Relaxed structures: In0.5Ga0.5As/In0.875Al0.125As0.8125P0.1875 on InP(001)

Each layer is strained to the substrate's lattice, and an alloy is one quasirandom cell.

A superlattice of the two layers (Al4As43Ga12In32P5), relaxed in r2SCAN:
96
Lattice="8.3226 0 0 0 8.3226 0 0 0 35.8727" pbc="T T T"
Ga 4.215 4.246 0.624
Ga 8.273 4.214 0.641
Ga 4.21 8.233 0.644
In 8.292 8.281 0.67
As 2.089 4.205 1.921
As 6.235 4.256 2.07
As 2.205 8.294 2.05
As 6.132 8.221 2.176
In 2.14 2.13 3.537
In 6.199 2.112 3.602
In 2.116 6.204 3.605
Ga 6.202 6.202 3.582
As 8.209 6.238 4.993
As 0.024 2.075 5.08
As 4.273 6.136 5.116
As 4.151 2.191 5.224
Ga 4.203 4.199 6.635
In 8.29 4.187 6.614
In 4.196 8.291 6.633
In 8.282 8.287 6.619
As 2.184 4.265 8.04
As 6.145 4.159 8.154
As 2.074 8.212 8.154
As 6.242 0.007 8.266
Ga 2.116 6.202 9.549
In 2.111 2.111 9.558
Ga 6.204 2.117 9.583
Ga 6.213 6.211 9.565
As 0.006 6.139 10.876
As 8.218 2.184 10.98
As 4.16 6.236 10.978
As 4.26 2.076 11.082
Ga 4.183 4.187 12.394
Ga 8.29 4.196 12.382
Ga 4.196 8.285 12.405
In 8.291 8.29 12.4
As 2.074 4.149 13.708
As 2.189 0.015 13.806
As 6.236 4.263 13.793
As 6.134 8.213 13.911
In 6.209 2.116 15.319
In 2.116 6.214 15.316
Ga 6.194 6.196 15.321
In 2.12 2.112 15.374
As 8.214 6.242 16.714
As 4.258 6.122 16.848
As 8.298 2.066 16.874
As 4.195 2.188 16.985
Al 4.203 4.2 18.387
In 8.278 4.212 18.36
In 4.238 8.275 18.371
In 8.225 8.255 18.385
As 2.175 4.207 19.777
As 2.076 8.29 19.83
As 6.142 4.282 19.907
P 6.224 8.203 19.975
In 2.091 2.093 21.33
In 6.227 2.055 21.329
In 2.135 6.243 21.429
Al 6.18 6.278 21.389
P 4.277 6.264 22.839
As 8.21 6.254 22.814
As 4.161 2.068 22.909
As 8.319 2.073 22.888
In 4.187 4.222 24.376
In 8.306 4.184 24.413
In 4.215 8.27 24.43
In 8.271 8.304 24.466
As 2.094 4.178 25.957
As 6.234 4.165 25.983
As 2.1 8.312 25.978
P 6.224 8.318 25.994
In 6.219 2.047 27.509
In 6.222 6.275 27.512
In 2.106 2.089 27.56
In 2.101 6.239 27.559
As 8.296 2.054 29.095
As 4.178 6.167 29.146
As 8.306 6.263 29.069
As 4.192 2.155 29.169
Al 4.189 4.175 30.579
In 8.287 4.177 30.624
In 4.208 8.308 30.667
In 8.256 8.297 30.694
As 2.201 4.162 32.014
As 6.109 4.271 32.115
As 2.081 0.01 32.175
P 6.221 8.214 32.246
In 6.203 2.077 33.585
Al 6.16 6.253 33.618
In 2.127 2.136 33.673
In 2.164 6.2 33.66
As 8.215 6.144 35.001
As 8.292 2.187 35.145
P 4.278 6.245 35.123
As 4.205 2.075 35.261
